Relaxed structures from a DFT study of these cases:
- MoCl5 adsorbed on a full inhibitor layer of N,N-dimethylaniline (bound by PhNMe2 → C8H10N* + ½ H2; 2.0 per nm²) on bare W(110)
- MoCl5 adsorbed on a full inhibitor layer of N,N-dimethylaniline (bound by PhNMe2 → C8H10N* + ½ H2; 2.0 per nm²), less one molecule per cell, on bare W(110)
- the reaction MoCl5 → MoCl4* + Cl* at a full inhibitor layer of N,N-dimethylaniline (bound by PhNMe2 → C8H10N* + ½ H2; 2.0 per nm²), less one molecule per cell, on bare W(110)

They can include metastable forms and reference structures, such as a clean host or a free molecule. Learned potentials proposed many of the starting structures, and made any amorphous part.

A slab (C24Cl5H30MoN3W84, net moment 2.1 μB), relaxed in r2SCAN+rVV10 with the first 42 atoms held:
147
Lattice="12.9382 0 0 -5.9863 11.47 0 0 0 27.5" pbc="T T F"
W 3.862 0.273 6
W 11.586 0.819 6
W 6.373 1.365 6
W 1.159 1.912 6
W 8.883 2.458 6
W 3.669 3.004 6
W -1.545 3.55 6
W 6.179 4.096 6
W 0.965 4.643 6
W 8.69 5.189 6
W 3.476 5.735 6
W -1.738 6.281 6
W 5.986 6.827 6
W 0.772 7.374 6
W 8.497 7.92 6
W 3.283 8.466 6
W -1.931 9.012 6
W 5.793 9.558 6
W 0.579 10.104 6
W -4.635 10.651 6
W 3.09 11.197 6
W 0 0 8.235
W 7.724 0.546 8.235
W 2.51 1.092 8.235
W 10.235 1.639 8.235
W 5.021 2.185 8.235
W -0.193 2.731 8.235
W 7.531 3.277 8.235
W 2.317 3.823 8.235
W 10.042 4.37 8.235
W 4.828 4.916 8.235
W -0.386 5.462 8.235
W 7.338 6.008 8.235
W 2.124 6.554 8.235
W -3.09 7.101 8.235
W 4.635 7.647 8.235
W -0.579 8.193 8.235
W 7.145 8.739 8.235
W 1.931 9.285 8.235
W -3.283 9.832 8.235
W 4.441 10.378 8.235
W -0.772 10.924 8.235
W 8.874 2.47 10.45
W 8.689 5.2 10.448
W 3.844 0.269 10.456
W 11.594 0.815 10.487
W 6.355 1.351 10.455
W 1.144 1.894 10.478
W 3.653 3.003 10.486
W -1.553 3.543 10.476
W 6.196 4.103 10.451
W 0.963 4.642 10.489
W 3.476 5.744 10.471
W -1.731 6.294 10.488
W 5.982 6.81 10.473
W 0.79 7.367 10.469
W 8.501 7.926 10.486
W 3.274 8.469 10.485
W -1.913 9.022 10.473
W 5.79 9.551 10.468
W 0.582 10.078 10.471
W -4.639 10.662 10.466
W 3.08 11.209 10.461
W 7.731 0.511 12.617
W 5.081 2.182 12.613
W 7.537 3.257 12.569
W 2.349 3.787 12.642
W 10.028 4.387 12.65
W -0.415 5.467 12.636
W -3.104 7.103 12.629
W 7.166 8.744 12.608
W 1.854 9.289 12.642
W 12.88 0.004 12.721
W 2.514 1.076 12.742
W 10.179 1.67 12.661
W -0.183 2.75 12.712
W 4.836 4.864 12.698
W 7.346 5.984 12.698
W 2.156 6.504 12.738
W 4.607 7.668 12.725
W -3.274 9.82 12.731
W 4.409 10.35 12.745
W -0.754 10.967 12.675
W -0.624 8.157 12.754
C -1.365 4.295 14.418
C 7.692 7.347 14.47
C 9.512 0.465 14.573
C 4.476 0.871 14.556
C 0.696 8.659 14.628
C 11.542 1.826 14.711
C 3.404 4.849 14.654
C 5.527 6.127 14.71
C -1.447 9.889 14.717
C 12.378 0.631 14.838
H 5.037 1.783 14.845
N -0.669 3.06 14.845
H 10.534 4.343 14.837
C 3.365 7.306 14.834
H 7.206 8.305 14.777
C 5.716 10.826 14.842
C -0.732 11.131 14.847
H 8.447 0.41 14.867
C 3.036 0.918 14.872
C 10.122 1.765 14.852
C 4.852 4.855 14.876
H -0.851 5.133 14.922
C 2.612 6.071 14.878
N 6.97 6.137 14.853
C 4.812 7.387 14.877
N -0.738 8.641 14.892
C -2.9 9.83 14.885
C 4.27 10.687 14.858
C -3.594 11.098 14.866
H 2.913 3.917 14.978
H 8.662 7.326 14.974
H 1.193 9.579 14.984
H 1.094 7.812 15.162
H 9.545 2.55 15.318
H 2.9 8.184 15.255
H 6.258 10.022 15.327
H -4.577 11.027 15.295
H 5.333 4.037 15.393
H 0.168 11.206 15.446
H 0.257 0.727 15.539
H 5.24 8.147 15.525
H -3.322 9.08 15.543
H 2.687 1.666 15.576
H 1.8 6.005 15.6
H 3.831 9.997 15.571
H 0.746 4.126 15.945
H 8.628 5.433 15.904
H -2.16 7.471 15.933
H 7.219 4.401 16.036
C 7.544 5.434 16.009
C 0.12 3.245 16.079
H -0.484 6.957 16.099
C -1.137 7.825 16.052
H 0.764 2.389 16.252
Cl 7.107 2.03 16.424
H -0.558 3.372 16.927
H 7.263 5.94 16.937
H -1.035 8.408 16.972
Cl 1.958 10.537 17.481
Cl 10.925 0.493 17.898
Mo 8.78 1.303 17.903
Cl 9.658 3.549 17.893
Cl 8.013 1.391 19.997

A slab (C24Cl5H30MoN3W84, net moment 2.6 μB), relaxed in r2SCAN+rVV10 with the first 42 atoms held:
147
Lattice="12.9382 0 0 -5.9863 11.47 0 0 0 27.5" pbc="T T F"
W 3.862 0.273 6
W 11.586 0.819 6
W 6.373 1.365 6
W 1.159 1.912 6
W 8.883 2.458 6
W 3.669 3.004 6
W -1.545 3.55 6
W 6.179 4.096 6
W 0.965 4.643 6
W 8.69 5.189 6
W 3.476 5.735 6
W -1.738 6.281 6
W 5.986 6.827 6
W 0.772 7.374 6
W 8.497 7.92 6
W 3.283 8.466 6
W -1.931 9.012 6
W 5.793 9.558 6
W 0.579 10.104 6
W -4.635 10.651 6
W 3.09 11.197 6
W 0 0 8.235
W 7.724 0.546 8.235
W 2.51 1.092 8.235
W 10.235 1.639 8.235
W 5.021 2.185 8.235
W -0.193 2.731 8.235
W 7.531 3.277 8.235
W 2.317 3.823 8.235
W 10.042 4.37 8.235
W 4.828 4.916 8.235
W -0.386 5.462 8.235
W 7.338 6.008 8.235
W 2.124 6.554 8.235
W -3.09 7.101 8.235
W 4.635 7.647 8.235
W -0.579 8.193 8.235
W 7.145 8.739 8.235
W 1.931 9.285 8.235
W -3.283 9.832 8.235
W 4.441 10.378 8.235
W -0.772 10.924 8.235
W 3.847 0.268 10.448
W 11.599 0.811 10.478
W 6.365 1.364 10.467
W 1.147 1.893 10.472
W 8.878 2.47 10.458
W 3.656 3.005 10.483
W -1.553 3.539 10.475
W 6.194 4.108 10.452
W 0.965 4.642 10.483
W 8.676 5.181 10.464
W 3.471 5.749 10.461
W -1.733 6.291 10.486
W 5.982 6.809 10.471
W 0.785 7.37 10.467
W 8.501 7.919 10.484
W 3.273 8.474 10.486
W -1.913 9.02 10.469
W 5.79 9.551 10.466
W 0.58 10.082 10.467
W -4.635 10.659 10.466
W 3.083 11.212 10.463
W 7.721 0.501 12.603
W 5.038 2.19 12.59
W 2.334 3.794 12.633
W -0.421 5.472 12.632
W -3.107 7.094 12.626
W 7.164 8.732 12.602
W 1.852 9.304 12.644
W 10.212 1.646 12.652
W -0.169 2.746 12.697
W 7.546 3.266 12.662
W 10.032 4.376 12.657
W 4.814 4.895 12.675
W 7.341 5.971 12.709
W 2.145 6.51 12.733
W 4.604 7.677 12.722
W -3.274 9.81 12.719
W -0.762 10.969 12.667
W 6.91 11.464 12.705
W 2.518 1.072 12.757
W -0.623 8.164 12.752
W 4.415 10.363 12.757
C -1.363 4.297 14.419
C 7.667 7.344 14.461
C 9.602 0.442 14.615
C 4.38 0.877 14.559
C 3.353 4.898 14.639
C 0.689 8.7 14.638
C 11.611 1.825 14.701
C 5.478 6.167 14.69
C -1.469 9.893 14.705
C 12.454 0.644 14.846
C 10.199 1.745 14.835
N -0.631 3.077 14.834
C 4.797 4.898 14.842
C 3.33 7.352 14.823
H 7.21 8.324 14.753
C -0.787 11.157 14.831
H 8.554 0.383 14.927
C 2.949 0.877 14.89
H 4.886 1.797 14.886
H 10.554 4.338 14.876
H -0.834 5.145 14.893
C 2.569 6.122 14.873
N 6.915 6.167 14.889
C 4.774 7.426 14.874
N -0.745 8.657 14.886
C -2.915 9.799 14.878
C 4.37 10.679 14.888
C 5.813 10.835 14.88
C -3.642 11.041 14.875
H 2.866 3.962 14.961
H 8.636 7.309 14.971
H 1.16 9.637 14.984
Cl 7.222 2.578 15.081
H 1.096 7.861 15.177
H 2.868 8.239 15.227
H 9.631 2.509 15.338
H 5.271 4.069 15.348
H 6.373 10.033 15.348
H -4.622 10.927 15.298
H 0.106 11.266 15.434
H 0.377 0.774 15.482
H 5.216 8.18 15.517
H -3.32 9.024 15.516
H 2.593 1.617 15.599
H 1.752 6.056 15.588
H 3.935 9.964 15.579
H 0.772 4.165 15.931
H -2.151 7.438 15.891
C -1.146 7.83 16.038
C 0.15 3.282 16.067
H 8.426 5.324 16.081
H -0.464 6.985 16.104
C 7.388 5.639 16.179
H 0.799 2.435 16.262
H 6.791 4.783 16.473
H -0.533 3.421 16.91
H 7.299 6.418 16.943
H -1.094 8.417 16.96
Cl 1.737 11.417 17.403
Cl 4.998 2.502 17.557
Cl 9.408 3.317 17.718
Mo 7.324 2.188 17.778
Cl 7.255 2.201 20.054

A slab (C24Cl5H30MoN3W84, net moment 2.1 μB), relaxed in r2SCAN+rVV10 with the first 42 atoms held:
147
Lattice="12.9382 0 0 -5.9863 11.47 0 0 0 27.5" pbc="T T F"
W 3.862 0.273 6
W 11.586 0.819 6
W 6.373 1.365 6
W 1.159 1.912 6
W 8.883 2.458 6
W 3.669 3.004 6
W -1.545 3.55 6
W 6.179 4.096 6
W 0.965 4.643 6
W 8.69 5.189 6
W 3.476 5.735 6
W -1.738 6.281 6
W 5.986 6.827 6
W 0.772 7.374 6
W 8.497 7.92 6
W 3.283 8.466 6
W -1.931 9.012 6
W 5.793 9.558 6
W 0.579 10.104 6
W -4.635 10.651 6
W 3.09 11.197 6
W 0 0 8.235
W 7.724 0.546 8.235
W 2.51 1.092 8.235
W 10.235 1.639 8.235
W 5.021 2.185 8.235
W -0.193 2.731 8.235
W 7.531 3.277 8.235
W 2.317 3.823 8.235
W 10.042 4.37 8.235
W 4.828 4.916 8.235
W -0.386 5.462 8.235
W 7.338 6.008 8.235
W 2.124 6.554 8.235
W -3.09 7.101 8.235
W 4.635 7.647 8.235
W -0.579 8.193 8.235
W 7.145 8.739 8.235
W 1.931 9.285 8.235
W -3.283 9.832 8.235
W 4.441 10.378 8.235
W -0.772 10.924 8.235
W 8.874 2.471 10.45
W 8.69 5.2 10.448
W 3.843 0.269 10.456
W 11.594 0.814 10.487
W 6.355 1.351 10.455
W 1.143 1.894 10.478
W 3.654 3.002 10.486
W -1.553 3.543 10.476
W 6.196 4.103 10.451
W 0.964 4.641 10.488
W 3.477 5.743 10.47
W -1.73 6.294 10.489
W 5.982 6.81 10.473
W 0.79 7.366 10.468
W 8.501 7.926 10.486
W 3.275 8.468 10.484
W -1.913 9.022 10.472
W 5.79 9.551 10.468
W 0.583 10.077 10.472
W -4.639 10.661 10.465
W 3.08 11.209 10.461
W 7.731 0.51 12.617
W 5.08 2.182 12.614
W 7.537 3.257 12.568
W 2.349 3.787 12.641
W -0.418 5.467 12.638
W -3.105 7.105 12.628
W 7.167 8.743 12.609
W 1.855 9.287 12.641
W 12.881 0.004 12.721
W 2.513 1.076 12.741
W 10.179 1.67 12.66
W -0.184 2.748 12.713
W 10.029 4.388 12.65
W 4.836 4.864 12.697
W 7.346 5.983 12.698
W 2.155 6.504 12.738
W 4.607 7.667 12.726
W -3.274 9.821 12.73
W 4.41 10.35 12.745
W -0.754 10.967 12.675
W -0.624 8.157 12.754
C -1.368 4.3 14.424
C 7.691 7.343 14.473
C 9.51 0.466 14.569
C 4.475 0.873 14.555
C 0.696 8.661 14.628
C 11.539 1.83 14.713
C 3.4 4.85 14.651
C 5.525 6.125 14.709
C -1.447 9.891 14.716
C 12.376 0.635 14.838
H 5.035 1.785 14.845
N -0.671 3.064 14.847
H 10.53 4.344 14.842
C 3.365 7.307 14.836
H 7.206 8.302 14.779
C 5.716 10.829 14.839
C -0.732 11.133 14.846
H 8.445 0.411 14.864
C 3.035 0.919 14.87
C 10.12 1.767 14.852
C 4.848 4.853 14.874
H -0.855 5.135 14.931
C 2.609 6.073 14.875
N 6.968 6.133 14.854
C 4.811 7.384 14.878
N -0.738 8.644 14.891
C -2.899 9.831 14.883
C 4.27 10.688 14.855
C -3.594 11.099 14.865
H 2.907 3.919 14.974
H 8.661 7.322 14.978
H 1.194 9.581 14.982
H 1.094 7.814 15.162
H 9.542 2.551 15.319
H 2.901 8.186 15.257
H 6.259 10.026 15.325
H -4.578 11.026 15.293
H 5.326 4.035 15.393
H 0.169 11.209 15.442
H 0.256 0.731 15.537
H 5.24 8.144 15.525
H -3.323 9.081 15.541
H 2.684 1.668 15.572
H 1.796 6.007 15.595
H 3.832 10 15.571
H 0.746 4.126 15.947
H 8.624 5.426 15.905
H -2.163 7.484 15.934
H 7.216 4.392 16.029
C 7.541 5.425 16.008
C 0.118 3.246 16.08
H -0.491 6.955 16.093
C -1.137 7.828 16.051
H 0.76 2.389 16.254
Cl 7.108 2.017 16.45
H -0.56 3.375 16.929
H 7.257 5.926 16.938
H -1.028 8.408 16.971
Cl 1.975 10.526 17.496
Cl 10.931 0.497 17.9
Mo 8.781 1.294 17.929
Cl 9.651 3.541 17.913
Cl 8.022 1.373 20.024

A slab (C24Cl5H30MoN3W84), relaxed in r2SCAN+rVV10 with the first 42 atoms held:
147
Lattice="12.9382 0 0 -5.9863 11.47 0 0 0 27.5" pbc="T T F"
W 3.862 0.273 6
W 11.586 0.819 6
W 6.373 1.365 6
W 1.159 1.912 6
W 8.883 2.458 6
W 3.669 3.004 6
W -1.545 3.55 6
W 6.179 4.096 6
W 0.965 4.643 6
W 8.69 5.189 6
W 3.476 5.735 6
W -1.738 6.281 6
W 5.986 6.827 6
W 0.772 7.374 6
W 8.497 7.92 6
W 3.283 8.466 6
W -1.931 9.012 6
W 5.793 9.558 6
W 0.579 10.104 6
W -4.635 10.651 6
W 3.09 11.197 6
W 0 0 8.235
W 7.724 0.546 8.235
W 2.51 1.092 8.235
W 10.235 1.639 8.235
W 5.021 2.185 8.235
W -0.193 2.731 8.235
W 7.531 3.277 8.235
W 2.317 3.823 8.235
W 10.042 4.37 8.235
W 4.828 4.916 8.235
W -0.386 5.462 8.235
W 7.338 6.008 8.235
W 2.124 6.554 8.235
W -3.09 7.101 8.235
W 4.635 7.647 8.235
W -0.579 8.193 8.235
W 7.145 8.739 8.235
W 1.931 9.285 8.235
W -3.283 9.832 8.235
W 4.441 10.378 8.235
W -0.772 10.924 8.235
W 3.475 5.749 10.447
W 0.78 7.383 10.447
W 8.501 7.919 10.448
W 5.783 9.55 10.435
W -4.628 10.662 10.444
W 3.861 0.278 10.456
W 11.596 0.831 10.491
W 6.374 1.378 10.484
W 1.153 1.887 10.466
W 8.899 2.477 10.517
W 3.664 3.002 10.488
W -1.53 3.542 10.49
W 6.193 4.094 10.482
W 0.971 4.632 10.469
W 8.668 5.171 10.483
W -1.741 6.288 10.462
W 5.98 6.802 10.467
W 3.259 8.475 10.474
W -1.912 9.029 10.453
W 0.58 10.101 10.487
W 3.091 11.207 10.491
W 2.32 3.782 12.6
W -0.39 5.525 12.569
W -3.122 7.109 12.561
W 7.155 8.715 12.551
W 6.926 11.438 12.646
W 7.763 0.603 12.688
W 2.558 1.082 12.74
W 10.259 1.694 12.718
W 5.042 2.164 12.683
W 10.12 4.446 12.735
W 4.79 4.937 12.674
W 7.301 6.021 12.69
W 2.13 6.533 12.714
W 4.601 7.708 12.696
W -0.622 8.201 12.744
W 1.813 9.294 12.667
W -3.303 9.802 12.675
W 4.472 10.417 12.662
W -0.8 10.965 12.673
W -0.14 2.686 12.777
W 7.573 3.296 12.766
Cl 2.857 10.611 14.448
C -0.362 1.15 14.548
C -1.25 4.741 14.51
C 7.547 7.415 14.459
H 6.583 10.417 14.545
C 3.221 5.023 14.57
H -0.442 5.545 14.578
C 5.349 6.284 14.641
C 4.107 0.833 14.699
C 11.593 2.259 14.722
Cl 8.873 3.962 14.748
H 7.121 8.429 14.712
C 0.49 8.749 14.725
C -1.681 9.854 14.664
C 5.904 11.286 14.7
N -0.543 3.495 14.825
C 4.667 5.012 14.806
C -1.017 11.125 14.843
C 2.691 0.768 14.936
Cl 6.407 2.521 14.879
H 2.73 4.08 14.873
C 2.459 6.238 14.866
N 6.772 6.281 14.923
C 3.21 7.461 14.858
C 4.649 7.539 14.865
N -0.951 8.613 14.863
C -3.12 9.737 14.867
H 8.512 7.363 14.968
C -3.87 10.945 14.952
H 0.47 1.221 15.242
H 4.492 1.715 15.173
H 0.912 7.882 15.205
H 0.834 9.651 15.218
H -1.892 5.063 15.336
H 2.731 8.326 15.288
Mo 8.594 1.487 15.416
H 5.091 4.252 15.444
H -3.504 8.905 15.437
H -4.853 10.837 15.38
H 2.241 1.569 15.507
H 1.602 6.168 15.526
H 5.121 8.292 15.486
H -0.162 11.22 15.502
H -2.344 7.324 15.802
C 10.66 2.072 15.86
H 0.987 4.388 15.943
C 5.157 11.141 15.881
C -1.383 7.798 16.007
C 0.225 3.625 16.074
H -0.65 7.012 16.168
C 7.069 5.882 16.312
H 4.973 10.157 16.3
H 0.702 2.689 16.353
C 10.573 0.796 16.494
H 10.567 2.931 16.517
H 6.759 4.861 16.508
H 8.14 5.938 16.489
H -0.442 3.926 16.888
H -1.449 8.42 16.904
H 6.549 6.571 16.987
Cl 1.592 11.347 16.965
Cl 8.242 2.863 17.443
H 10.214 0.734 17.513

A slab (C16Cl5H20MoN2W84, net moment 0.8 μB), relaxed in r2SCAN+rVV10 with the first 42 atoms held:
128
Lattice="12.9382 0 0 -5.9863 11.47 0 0 0 25" pbc="T T F"
W 3.862 0.273 6
W 11.586 0.819 6
W 6.373 1.365 6
W 1.159 1.912 6
W 8.883 2.458 6
W 3.669 3.004 6
W -1.545 3.55 6
W 6.179 4.096 6
W 0.965 4.643 6
W 8.69 5.189 6
W 3.476 5.735 6
W -1.738 6.281 6
W 5.986 6.827 6
W 0.772 7.374 6
W 8.497 7.92 6
W 3.283 8.466 6
W -1.931 9.012 6
W 5.793 9.558 6
W 0.579 10.104 6
W -4.635 10.651 6
W 3.09 11.197 6
W 0 0 8.235
W 7.724 0.546 8.235
W 2.51 1.092 8.235
W 10.235 1.639 8.235
W 5.021 2.185 8.235
W -0.193 2.731 8.235
W 7.531 3.277 8.235
W 2.317 3.823 8.235
W 10.042 4.37 8.235
W 4.828 4.916 8.235
W -0.386 5.462 8.235
W 7.338 6.008 8.235
W 2.124 6.554 8.235
W -3.09 7.101 8.235
W 4.635 7.647 8.235
W -0.579 8.193 8.235
W 7.145 8.739 8.235
W 1.931 9.285 8.235
W -3.283 9.832 8.235
W 4.441 10.378 8.235
W -0.772 10.924 8.235
W 0.783 7.362 10.437
W 3.846 0.264 10.472
W 11.587 0.816 10.492
W 6.362 1.361 10.46
W 1.146 1.889 10.48
W 8.874 2.477 10.453
W 3.671 2.995 10.478
W -1.553 3.548 10.473
W 6.204 4.106 10.465
W 0.964 4.632 10.472
W 8.703 5.228 10.479
W 3.482 5.734 10.452
W -1.732 6.304 10.505
W 5.991 6.814 10.483
W 8.498 7.927 10.51
W 3.277 8.471 10.466
W -1.932 9.014 10.477
W 5.785 9.547 10.474
W 0.581 10.088 10.463
W -4.655 10.655 10.461
W 3.08 11.217 10.47
W 7.732 0.53 12.623
W 2.538 1.122 12.648
W 5.055 2.156 12.627
W 7.533 3.289 12.571
W 2.348 3.744 12.631
W 10.033 4.38 12.636
W -0.386 5.452 12.612
W 7.143 8.747 12.641
W 1.942 9.281 12.579
W 10.165 1.683 12.684
W -0.19 2.748 12.699
W 4.821 4.868 12.685
W 7.346 6.047 12.736
W 2.13 6.5 12.656
W 4.582 7.657 12.722
W -0.5 8.183 12.707
W -3.295 9.844 12.684
W -0.743 10.908 12.651
W 6.849 11.463 12.715
W -2.977 7.164 12.819
W 4.415 10.354 12.754
C -1.297 4.277 14.415
C 9.47 0.52 14.632
C 3.231 4.85 14.558
C 7.367 7.445 14.593
C 11.557 1.806 14.726
C 5.324 6.114 14.705
N -0.622 3.024 14.83
H 2.739 3.896 14.844
H 10.584 4.312 14.786
C 4.671 4.832 14.844
C 2.432 6.059 14.806
C 3.16 7.3 14.767
H 6.698 8.293 14.813
Cl -3.606 11.183 14.831
H 8.411 0.499 14.94
C 12.357 0.586 14.859
C 10.135 1.792 14.889
N 6.761 6.153 14.865
C 4.606 7.377 14.872
Mo -1.833 9.426 14.885
C 4.203 10.722 14.882
C 5.647 10.81 14.89
Cl 5.503 0.044 15.03
H -0.817 5.106 14.961
Cl 0.263 8.316 15.092
H 8.26 7.552 15.186
H 2.655 8.174 15.157
Cl -2.591 7.094 15.283
H 9.587 2.598 15.356
H 5.099 4.02 15.415
H 1.558 6.003 15.444
H 6.173 9.989 15.355
H 0.281 0.624 15.509
H 3.731 9.981 15.519
H 5.002 8.109 15.572
H 0.768 4.114 15.937
H 7.082 4.342 15.875
H 1.013 2.369 15.997
C 0.26 3.154 16.001
C 7.315 5.399 15.998
H 8.394 5.526 15.995
H -0.329 3.109 16.921
H 6.9 5.771 16.94
Cl -2.064 9.616 17.285

A slab (C16Cl5H20MoN2W84, net moment 1.1 μB), relaxed in r2SCAN+rVV10 with the first 42 atoms held:
128
Lattice="12.9382 0 0 -5.9863 11.47 0 0 0 25" pbc="T T F"
W 3.862 0.273 6
W 11.586 0.819 6
W 6.373 1.365 6
W 1.159 1.912 6
W 8.883 2.458 6
W 3.669 3.004 6
W -1.545 3.55 6
W 6.179 4.096 6
W 0.965 4.643 6
W 8.69 5.189 6
W 3.476 5.735 6
W -1.738 6.281 6
W 5.986 6.827 6
W 0.772 7.374 6
W 8.497 7.92 6
W 3.283 8.466 6
W -1.931 9.012 6
W 5.793 9.558 6
W 0.579 10.104 6
W -4.635 10.651 6
W 3.09 11.197 6
W 0 0 8.235
W 7.724 0.546 8.235
W 2.51 1.092 8.235
W 10.235 1.639 8.235
W 5.021 2.185 8.235
W -0.193 2.731 8.235
W 7.531 3.277 8.235
W 2.317 3.823 8.235
W 10.042 4.37 8.235
W 4.828 4.916 8.235
W -0.386 5.462 8.235
W 7.338 6.008 8.235
W 2.124 6.554 8.235
W -3.09 7.101 8.235
W 4.635 7.647 8.235
W -0.579 8.193 8.235
W 7.145 8.739 8.235
W 1.931 9.285 8.235
W -3.283 9.832 8.235
W 4.441 10.378 8.235
W -0.772 10.924 8.235
W 8.683 5.194 10.446
W 3.475 5.747 10.449
W 0.597 10.083 10.45
W 3.84 0.279 10.471
W 11.597 0.813 10.478
W 6.37 1.357 10.493
W 1.153 1.893 10.467
W 8.882 2.463 10.471
W 3.677 3.005 10.473
W -1.55 3.542 10.473
W 6.185 4.091 10.482
W 0.966 4.649 10.472
W -1.733 6.295 10.487
W 5.981 6.81 10.473
W 0.767 7.37 10.464
W 8.493 7.923 10.482
W 3.274 8.475 10.478
W -1.925 9.027 10.469
W 5.793 9.549 10.471
W -4.632 10.65 10.469
W 3.093 11.22 10.47
W 7.584 3.343 12.591
W 2.326 3.805 12.585
W -0.426 5.46 12.63
W -3.084 7.121 12.583
W 7.149 8.727 12.614
W 1.934 9.296 12.575
W -0.732 10.858 12.632
W 7.71 0.507 12.672
W 2.556 1.11 12.652
W 10.223 1.651 12.684
W 5.031 2.142 12.738
W -0.156 2.745 12.681
W 10.041 4.367 12.655
W 4.787 4.908 12.682
W 7.321 6.015 12.729
W 2.107 6.536 12.712
W 4.588 7.683 12.731
W -3.306 9.84 12.717
W 6.938 11.465 12.692
W -0.607 8.159 12.774
W 4.453 10.379 12.768
C -1.298 4.312 14.463
Cl 6.878 2.221 14.619
C 3.184 4.969 14.578
C 7.52 7.339 14.564
C 9.676 0.432 14.721
C 11.711 1.805 14.714
C 5.327 6.174 14.721
N -0.547 3.067 14.824
H 10.584 4.265 14.828
C 4.633 4.91 14.835
C 3.176 7.422 14.792
C 12.562 0.609 14.854
C 10.285 1.734 14.889
H 2.671 4.038 14.872
N 6.773 6.133 14.885
C 2.416 6.195 14.851
C 4.638 7.454 14.885
H 7.021 8.274 14.872
C 4.456 10.672 14.916
C 5.9 10.81 14.876
Cl 3.676 1.37 14.989
Mo -1.271 10.487 14.964
H 8.643 0.353 15.063
H -0.86 5.129 15.055
H 8.477 7.307 15.084
H 2.674 8.312 15.17
Cl -3.528 9.778 15.23
Cl -0.591 8.155 15.278
H 6.47 10.004 15.319
H 0.54 0.67 15.428
H 9.73 2.509 15.398
H 5.035 4.083 15.406
H 1.549 6.168 15.502
H 5.089 8.198 15.536
H 4.022 9.916 15.561
H 0.809 4.202 15.929
H 1.118 2.467 15.979
C 0.338 3.224 15.988
H 8.367 5.343 15.963
H 6.876 4.411 16.103
C 7.285 5.415 16.061
Cl 0.425 11.076 16.486
H -0.244 3.151 16.912
H 7.029 5.966 16.972

A slab (C16Cl5H20MoN2W84, net moment 0.9 μB), relaxed in r2SCAN+rVV10 with the first 42 atoms held:
128
Lattice="12.9382 0 0 -5.9863 11.47 0 0 0 25" pbc="T T F"
W 3.862 0.273 6
W 11.586 0.819 6
W 6.373 1.365 6
W 1.159 1.912 6
W 8.883 2.458 6
W 3.669 3.004 6
W -1.545 3.55 6
W 6.179 4.096 6
W 0.965 4.643 6
W 8.69 5.189 6
W 3.476 5.735 6
W -1.738 6.281 6
W 5.986 6.827 6
W 0.772 7.374 6
W 8.497 7.92 6
W 3.283 8.466 6
W -1.931 9.012 6
W 5.793 9.558 6
W 0.579 10.104 6
W -4.635 10.651 6
W 3.09 11.197 6
W 0 0 8.235
W 7.724 0.546 8.235
W 2.51 1.092 8.235
W 10.235 1.639 8.235
W 5.021 2.185 8.235
W -0.193 2.731 8.235
W 7.531 3.277 8.235
W 2.317 3.823 8.235
W 10.042 4.37 8.235
W 4.828 4.916 8.235
W -0.386 5.462 8.235
W 7.338 6.008 8.235
W 2.124 6.554 8.235
W -3.09 7.101 8.235
W 4.635 7.647 8.235
W -0.579 8.193 8.235
W 7.145 8.739 8.235
W 1.931 9.285 8.235
W -3.283 9.832 8.235
W 4.441 10.378 8.235
W -0.772 10.924 8.235
W 3.476 5.754 10.45
W 3.836 0.273 10.469
W 11.589 0.818 10.483
W 6.376 1.367 10.459
W 1.149 1.894 10.46
W 8.875 2.456 10.474
W 3.677 3.008 10.466
W -1.554 3.543 10.473
W 6.193 4.095 10.467
W 0.966 4.653 10.471
W 8.688 5.188 10.454
W -1.733 6.292 10.484
W 5.987 6.812 10.473
W 0.772 7.378 10.465
W 8.495 7.922 10.491
W 3.283 8.473 10.482
W -1.924 9.025 10.465
W 5.793 9.55 10.485
W 0.594 10.082 10.462
W -4.634 10.65 10.472
W 3.087 11.216 10.487
W 2.545 1.116 12.647
W 7.531 3.248 12.59
W 2.329 3.809 12.577
W -0.417 5.46 12.619
W -3.092 7.114 12.587
W 7.156 8.719 12.628
W 1.907 9.278 12.621
W -0.768 10.903 12.583
W 0.001 0.004 12.691
W 7.719 0.552 12.677
W 10.2 1.663 12.724
W 5.047 2.187 12.665
W -0.15 2.75 12.671
W 10.038 4.363 12.656
W 4.805 4.893 12.68
W 7.332 6.001 12.724
W 2.122 6.555 12.723
W 4.607 7.673 12.736
W -0.634 8.159 12.75
W -3.295 9.84 12.758
W 4.467 10.384 12.781
C -1.21 4.288 14.454
C 3.185 4.948 14.562
C 7.546 7.263 14.603
C 11.835 1.795 14.712
C 5.349 6.118 14.712
Cl 1.129 10.558 14.739
C 9.781 0.485 14.839
Cl 3.894 1.317 14.842
N -0.434 3.057 14.817
H 2.665 4.014 14.84
H 10.684 4.245 14.843
C 4.631 4.865 14.832
C 3.216 7.386 14.849
C -0.279 0.584 14.855
C 10.421 1.756 14.928
N 6.794 6.048 14.863
C 2.438 6.177 14.865
C 4.674 7.406 14.899
H 7.038 8.178 14.935
Mo -1.367 10.212 14.942
C 4.519 10.696 14.944
C 5.968 10.797 14.866
H -0.752 5.117 15.013
H 8.504 7.218 15.118
H 8.778 0.491 15.233
H 2.732 8.274 15.241
Cl -0.712 7.926 15.263
Cl -3.679 9.795 15.27
H 6.525 9.973 15.292
H 0.643 0.623 15.423
H 9.906 2.554 15.444
H 5.008 4.04 15.42
H 1.558 6.151 15.5
H 5.138 8.14 15.552
H 4.089 9.928 15.579
H 7.012 4.15 15.749
H 1.251 2.473 15.945
H 0.896 4.204 15.947
C 7.311 5.182 15.931
H 8.398 5.232 15.9
C 0.454 3.212 15.978
H -0.122 3.097 16.901
H 6.946 5.519 16.906
Cl -0.937 10.848 17.228
